Relaxed surfaces of ZrGe2 (Cmcm)

Miller indices refer to the conventional cell with roughly a = 3.8 Å, b = 15.0 Å, c = 3.8 Å. A slab's termination, or an adsorbate's site, needn't be the most stable one. Unless it was free, the lattice is the bulk crystal's, which may come from another functional.

A (010) slab with Ge4 beyond the crystal's formula (8 Ge and 2 Zr atoms), relaxed in r2SCAN:
10
Lattice="3.7701 0 0 0 3.8145 0 0 0 26.9996" pbc="T T F"
Ge 2.828 0 7.868
Ge 0.943 0 9.708
Ge 2.828 1.907 9.698
Zr 0.943 1.907 11.889
Ge 2.828 0 12.623
Ge 0.943 0 14.377
Zr 2.828 1.907 15.11
Ge 2.828 0 17.292
Ge 0.943 1.907 17.301
Ge 0.943 0 19.132

A (010) slab with Ge2 beyond the crystal's formula (10 Ge and 4 Zr atoms), relaxed in r2SCAN:
14
Lattice="3.7701 0 0 0 3.8145 0 0 0 30.2459" pbc="T T F"
Ge 2.828 0 7.471
Ge 0.943 1.907 7.455
Zr 0.943 0 9.831
Ge 2.828 1.907 10.297
Ge 0.943 1.907 12.158
Zr 2.828 0 12.937
Ge 0.943 0 15.121
Ge 2.828 1.907 15.125
Zr 0.943 1.907 17.308
Ge 2.828 0 18.087
Ge 0.943 0 19.949
Zr 2.828 1.907 20.415
Ge 2.828 0 22.791
Ge 0.943 1.907 22.775

A (010) slab with Ge4 beyond the crystal's formula (20 Ge and 8 Zr atoms), relaxed in r2SCAN:
28
Lattice="3.7701 0 0 0 7.6291 0 0 0 31.9869" pbc="T T F"
Ge 2.828 0.588 7.45
Ge 2.828 3.227 7.45
Ge 0.943 0.024 9.031
Ge 0.943 3.791 9.031
Zr 2.828 5.722 9.935
Zr 2.828 1.907 10.081
Ge 0.943 1.907 12.234
Ge 2.828 3.831 12.154
Ge 0.943 5.722 12.154
Ge 2.828 7.613 12.154
Zr 0.943 3.824 14.381
Zr 0.943 7.619 14.381
Ge 2.828 1.907 15.113
Ge 2.828 5.722 15.106
Ge 0.943 1.907 16.874
Ge 0.943 5.722 16.881
Zr 2.828 3.824 17.606
Zr 2.828 7.619 17.606
Ge 2.828 1.907 19.752
Ge 0.943 3.831 19.833
Ge 2.828 5.722 19.833
Ge 0.943 7.613 19.833
Zr 0.943 1.907 21.906
Zr 0.943 5.722 22.052
Ge 2.828 0.024 22.956
Ge 2.828 3.791 22.956
Ge 0.943 0.588 24.537
Ge 0.943 3.227 24.537
